Relaxed surfaces of VTa2B2 (P4/mbm)

Miller indices refer to the conventional cell with roughly a = 6.0 Å, c = 3.2 Å. A slab's termination, or an adsorbate's site, needn't be the most stable one. Unless it was free, the lattice is the bulk crystal's, which may come from another functional.

A (201) slab (20 B, 20 Ta and 10 V atoms), relaxed in r2SCAN:
50
Lattice="5.9934 0 0 0 8.8219 0 0 0 24.6618" pbc="T T F"
B 3.687 2.835 7.558
B 5.303 7.246 7.558
Ta 4.137 0.455 7.723
Ta 4.853 4.865 7.723
V 5.937 2.389 7.932
V 3.053 6.8 7.932
B 2.337 1.935 8.273
Ta 1.951 4.301 8.291
B 0.66 6.346 8.273
Ta 1.046 8.712 8.291
B 5.333 0.791 9.665
B 3.657 5.202 9.665
Ta 4.071 2.816 9.881
Ta 4.92 7.227 9.881
V 3.007 0.331 10.105
V 5.983 4.742 10.105
Ta 1.092 2.265 10.413
Ta 1.905 6.676 10.413
B 2.328 4.306 10.607
B 0.668 8.717 10.607
B 5.343 3.161 11.855
B 3.648 7.572 11.855
Ta 4.926 0.786 12.032
Ta 4.064 5.197 12.032
V 2.997 2.714 12.331
V 0 7.125 12.331
Ta 1.93 0.231 12.63
Ta 1.067 4.642 12.63
B 0.651 2.267 12.807
B 2.346 6.678 12.807
B 3.665 1.123 14.055
B 5.325 5.533 14.055
Ta 4.901 3.164 14.249
Ta 4.089 7.575 14.249
V 0.01 0.687 14.557
V 2.986 5.097 14.557
Ta 1.923 2.612 14.78
Ta 1.074 7.023 14.78
B 2.336 0.226 14.997
B 0.66 4.637 14.997
Ta 4.042 1.127 16.371
B 3.657 3.493 16.389
Ta 4.948 5.538 16.371
B 5.333 7.904 16.389
V 0.057 3.039 16.73
V 2.94 7.45 16.73
Ta 1.141 0.563 16.939
Ta 1.856 4.974 16.939
B 2.306 2.593 17.104
B 0.691 7.004 17.104

A (211) slab (40 B, 40 Ta and 20 V atoms), relaxed in r2SCAN:
100
Lattice="8.8219 0 0 -4.0718 12.7682 0 0 0 25.2219" pbc="T T F"
V 8.746 0.057 7.599
Ta -0.103 5.543 8.217
B 6.4 5.83 8.193
Ta 2.226 11.857 8.219
B -0.103 12.24 8.195
B 2.803 2.827 8.388
B 5.188 9.197 8.363
V 6.831 3.608 8.477
Ta 4.331 4.666 8.498
V 0.367 9.95 8.503
Ta -2.109 11.03 8.486
Ta 2.848 8.821 8.64
B 4.306 10.701 8.602
Ta 0.475 2.473 8.675
B 1.938 4.291 8.723
B 7.214 1.207 8.767
Ta 4.827 1.677 8.861
B 0.726 7.64 8.854
Ta -1.617 8.068 8.874
V 2.374 0.777 9.38
V 4.803 7.178 9.446
Ta 2.274 6.244 10.082
Ta 4.633 12.603 10.136
B 6.319 0.306 10.198
B -0.117 6.704 10.201
B 5.203 3.542 10.315
B -1.256 9.927 10.338
V 0.333 4.333 10.516
Ta 6.686 5.453 10.49
V 2.696 10.703 10.521
Ta 0.224 11.839 10.494
Ta 2.838 3.218 10.701
Ta 5.194 9.609 10.683
B 4.311 5.129 10.76
B -2.147 11.512 10.763
B 0.793 1.951 10.901
Ta 7.234 2.407 10.909
B 3.162 8.358 10.883
Ta 0.776 8.806 10.924
V 4.748 1.516 11.562
V -1.706 7.903 11.575
Ta 2.267 0.613 12.248
B -0.103 1.065 12.246
Ta 4.633 6.993 12.243
B 2.266 7.44 12.223
B -1.245 4.29 12.372
B 1.128 10.679 12.375
Ta 0.231 6.201 12.52
Ta 2.605 12.579 12.524
V 2.714 5.086 12.611
V 5.089 11.47 12.611
Ta 5.197 3.97 12.702
Ta -1.249 10.36 12.698
B 0.228 12.26 12.846
B 6.673 5.881 12.85
B 3.162 2.731 12.999
Ta 0.796 3.178 12.979
B 5.531 9.106 12.976
Ta 3.162 9.558 12.974
V 7.134 2.268 13.646
V 0.68 8.655 13.66
Ta 4.652 1.365 14.298
B 2.266 1.813 14.339
Ta -1.806 7.764 14.313
B 4.635 8.22 14.321
Ta 0.235 0.562 14.539
B 1.117 5.042 14.462
Ta 2.59 6.953 14.521
B 3.504 11.427 14.459
Ta -1.257 4.719 14.732
V 5.095 5.838 14.705
Ta 1.132 11.1 14.728
V -1.34 12.236 14.7
B 6.684 0.244 14.884
B 0.225 6.629 14.906
B 5.546 3.467 15.021
B -0.89 9.865 15.024
Ta 3.154 3.927 15.14
Ta -3.277 10.337 15.086
V 0.625 2.993 15.776
V 3.055 9.394 15.842
Ta 7.045 2.103 16.348
B 4.702 2.531 16.368
Ta 0.601 8.494 16.361
B 3.491 5.88 16.499
Ta 4.953 7.698 16.547
B -1.786 8.964 16.455
Ta 2.58 1.35 16.582
B -2.95 12.238 16.62
V 5.061 0.221 16.719
Ta 1.097 5.505 16.724
V -1.402 6.563 16.745
Ta 3.465 11.91 16.736
B 2.625 7.344 16.834
B 0.241 0.974 16.859
B -0.972 4.342 17.029
Ta 5.531 4.628 17.005
B 1.459 10.699 17.027
Ta -0.869 11.082 17.003
V 5.504 10.114 17.623

A (110) slab (12 B, 12 Ta and 6 V atoms), relaxed in r2SCAN with the first 10 atoms held:
30
Lattice="3.2367 0 0 0 8.476 0 0 0 27.0147" pbc="T T F"
Ta 1.618 2.119 11.688
V 0 0 12.277
V 0 4.238 12.277
Ta 1.618 6.357 12.865
B 0 2.119 13.465
Ta 1.618 0.589 14.396
Ta 1.618 3.649 14.396
B 0 5.426 14.396
B 0 7.288 14.396
B 0 2.119 15.327
Ta 1.618 6.357 7.566
V 0 4.308 8.029
V 0 8.406 8.029
Ta 1.618 2.119 8.657
B 0 6.357 9.246
B 0 1.189 10.126
B 0 3.049 10.126
Ta 1.618 4.826 10.165
Ta 1.618 7.888 10.165
B 0 6.357 11.105
Ta 1.618 6.357 15.926
V 0 4.261 16.498
V 0 8.453 16.498
Ta 1.618 2.119 17.174
B 0 6.357 17.626
B 0 1.174 18.472
B 0 3.064 18.472
Ta 1.618 4.839 18.666
Ta 1.618 7.875 18.666
B 0 6.357 19.367

A (100) slab (24 B, 24 Ta and 12 V atoms), relaxed in r2SCAN:
60
Lattice="3.2367 0 0 0 11.9869 0 0 0 32.8803" pbc="T T F"
V 0 9.131 7.57
B 0 5.427 8.349
B 0 11.345 8.313
Ta 1.618 7.071 8.502
Ta 1.618 0.939 8.581
Ta 1.618 4.067 9.283
Ta 1.618 10.057 9.373
B 0 2.282 9.782
B 0 8.315 9.77
V 0 0.038 10.481
V 0 6.011 10.475
B 0 3.661 11.027
B 0 9.648 11.134
Ta 1.618 1.943 11.537
Ta 1.618 7.911 11.523
Ta 1.618 4.894 12.335
Ta 1.618 10.905 12.371
B 0 0.671 12.791
B 0 6.645 12.782
V 0 3.004 13.443
V 0 8.989 13.458
B 0 5.328 14.091
B 0 11.333 14.107
Ta 1.618 1.085 14.527
Ta 1.618 7.07 14.516
Ta 1.618 4.08 15.357
Ta 1.618 10.07 15.358
B 0 2.339 15.78
B 0 8.329 15.782
V 0 0 16.44
V 0 5.993 16.44
B 0 3.658 17.098
B 0 9.648 17.1
Ta 1.618 1.917 17.522
Ta 1.618 7.907 17.523
Ta 1.618 4.917 18.364
Ta 1.618 10.901 18.353
B 0 0.654 18.773
B 0 6.659 18.789
V 0 2.998 19.422
V 0 8.982 19.438
B 0 5.342 20.099
B 0 11.316 20.089
Ta 1.618 1.081 20.509
Ta 1.618 7.092 20.545
Ta 1.618 10.044 21.344
Ta 1.618 4.076 21.357
B 0 2.339 21.746
B 0 8.326 21.853
V 0 5.976 22.405
V 0 11.949 22.4
B 0 3.672 23.111
B 0 9.705 23.098
Ta 1.618 1.929 23.508
Ta 1.618 7.92 23.597
Ta 1.618 11.048 24.3
Ta 1.618 4.916 24.378
B 0 6.559 24.531
B 0 0.642 24.567
V 0 2.856 25.31

A (310) slab (24 B, 24 Ta and 12 V atoms), relaxed in r2SCAN:
60
Lattice="3.2367 0 0 0 18.9529 0 0 0 25.4391" pbc="T T F"
Ta 1.618 11.105 7.662
B 0 16.932 7.717
Ta 1.618 7.978 7.803
V 0 3.767 8.047
B 0 6.388 8.026
V 0 13.199 7.975
B 0 1.32 8.228
Ta 1.618 18.574 8.211
Ta 1.618 15.451 8.378
B 0 9.595 8.581
B 0 11.276 9.339
Ta 1.618 5.427 9.382
Ta 1.618 2.332 9.553
B 0 0.493 9.794
V 0 7.64 9.897
V 0 17.057 9.913
B 0 14.628 9.965
Ta 1.618 12.851 10.138
Ta 1.618 9.786 10.345
B 0 3.912 10.364
B 0 5.579 11.207
Ta 1.618 18.692 11.361
Ta 1.618 15.564 11.502
B 0 13.793 11.671
V 0 1.902 11.762
V 0 11.391 11.793
B 0 8.955 11.906
Ta 1.618 7.161 12.021
Ta 1.618 4.047 12.163
B 0 17.166 12.298
B 0 18.845 13.141
Ta 1.618 13.011 13.277
Ta 1.618 9.896 13.418
B 0 8.102 13.533
V 0 5.666 13.646
V 0 15.156 13.677
B 0 3.265 13.768
Ta 1.618 1.494 13.937
Ta 1.618 17.319 14.078
B 0 11.478 14.232
Ta 1.618 7.271 15.094
B 0 13.146 15.075
Ta 1.618 4.207 15.301
V 0 0.001 15.526
B 0 2.429 15.474
V 0 9.418 15.542
B 0 16.564 15.645
Ta 1.618 14.726 15.886
B 0 5.781 16.1
Ta 1.618 11.631 16.058
B 0 7.463 16.858
Ta 1.618 1.607 17.061
B 0 15.737 17.211
Ta 1.618 17.437 17.228
B 0 10.669 17.413
V 0 13.291 17.392
V 0 3.859 17.464
Ta 1.618 9.08 17.636
B 0 0.126 17.722
Ta 1.618 5.952 17.777

A (221) slab (24 B, 24 Ta and 12 V atoms), relaxed in r2SCAN with the first 24 atoms held:
60
Lattice="8.476 0 0 4.238 7.7372 0 0 0 25.1521" pbc="T T F"
Ta 2.119 2.063 10.611
B 6.357 3.745 10.996
Ta 4.827 5.609 11.103
Ta 7.887 5.609 11.103
B 6.357 7.473 11.211
Ta 6.357 1.418 11.596
V 4.238 3.095 11.99
V 8.476 3.095 11.99
B 9.664 6.963 11.99
B 11.526 6.963 11.99
Ta 10.595 4.771 12.384
B 6.357 6.453 12.769
Ta 0.589 0.58 12.876
Ta 3.649 0.58 12.876
B 2.119 2.444 12.984
Ta 6.357 4.126 13.369
B 5.426 1.934 13.763
B 7.288 1.934 13.763
V 4.238 5.803 13.763
V 8.476 5.803 13.763
Ta 10.595 7.479 14.156
B 2.119 1.424 14.541
Ta 3.649 3.288 14.649
Ta 9.065 3.288 14.649
B 10.595 6.073 7.544
Ta 4.897 0.234 7.679
Ta 7.817 0.234 7.679
B 6.357 1.91 7.823
Ta 2.119 3.779 8.15
V 4.238 5.478 8.417
V 8.476 5.478 8.417
B 1.228 1.516 8.485
B 3.01 1.516 8.485
Ta 6.357 7.12 8.904
B 6.357 0.986 9.321
Ta 4.826 2.889 9.281
Ta 7.888 2.889 9.281
B 6.357 4.782 9.402
Ta 10.595 6.444 9.859
V 4.233 0.381 10.213
V 8.481 0.381 10.213
B 3.053 4.257 10.204
B 9.661 4.257 10.204
B 10.595 5.159 14.777
Ta 6.357 6.814 15.053
B 5.414 4.64 15.515
B 7.3 4.64 15.515
V 4.234 0.766 15.662
V 8.48 0.766 15.662
Ta 6.357 2.439 15.903
B 6.357 0.114 16.439
B 10.595 4.151 16.392
Ta 3.679 5.995 16.422
Ta 9.035 5.995 16.422
Ta 2.119 1.751 16.816
V 4.234 3.469 17.212
V 8.48 3.469 17.212
B 5.503 7.308 17.188
B 7.211 7.308 17.188
Ta 6.357 5.196 17.55

A (301) slab (24 B, 24 Ta and 12 V atoms), relaxed in r2SCAN with the first 23 atoms held:
60
Lattice="5.9934 0 0 0 11.4108 0 0 0 25.0295" pbc="T T F"
Ta 1.082 8.634 10.709
V 2.997 6.689 10.779
Ta 4.911 4.743 10.85
B 3.655 2.706 11.069
B 0.658 6.343 11.34
V 0 2.36 11.629
Ta 1.915 4.306 11.559
Ta 4.079 0.415 11.7
B 5.335 9.789 11.919
B 2.338 2.015 12.19
Ta 1.082 11.388 12.409
V 2.997 9.443 12.479
Ta 4.911 7.498 12.55
B 3.655 5.461 12.769
B 0.658 9.097 13.04
V 0 5.115 13.329
Ta 1.915 7.06 13.259
Ta 4.079 3.169 13.4
B 5.335 1.132 13.619
B 2.338 4.769 13.89
Ta 1.082 2.732 14.109
V 2.997 0.786 14.179
Ta 4.911 10.252 14.25
Ta 4.906 10.623 7.613
B 3.684 8.661 7.781
B 0.53 0.65 8.116
Ta 1.952 10.264 8.235
V 5.939 8.336 8.26
Ta 4.116 6.362 8.382
B 5.293 4.337 8.597
B 2.315 7.93 8.657
Ta 4.956 2.012 9.143
V 3.038 3.991 9.054
Ta 1.04 5.914 9.057
B 3.683 11.345 9.423
B 0.657 3.62 9.531
Ta 1.927 1.566 9.811
V 5.976 10.976 9.981
Ta 4.052 9.071 10.076
B 5.319 7.046 10.233
B 2.338 10.68 10.496
B 3.667 8.217 14.462
B 0.661 0.429 14.726
Ta 1.928 9.814 14.896
V 0.027 7.894 15.01
Ta 4.074 5.919 15.132
B 5.332 3.845 15.404
B 2.34 7.51 15.572
Ta 1.058 5.478 15.819
Ta 4.935 1.577 15.896
V 2.934 3.537 15.941
B 3.654 10.987 16.289
B 0.677 3.146 16.361
Ta 1.848 1.119 16.567
Ta 4.039 8.674 16.734
V 0.067 10.599 16.734
B 5.364 6.808 16.927
B 2.294 10.245 17.174
V 3.108 6.341 17.439
Ta 1.145 8.219 17.39
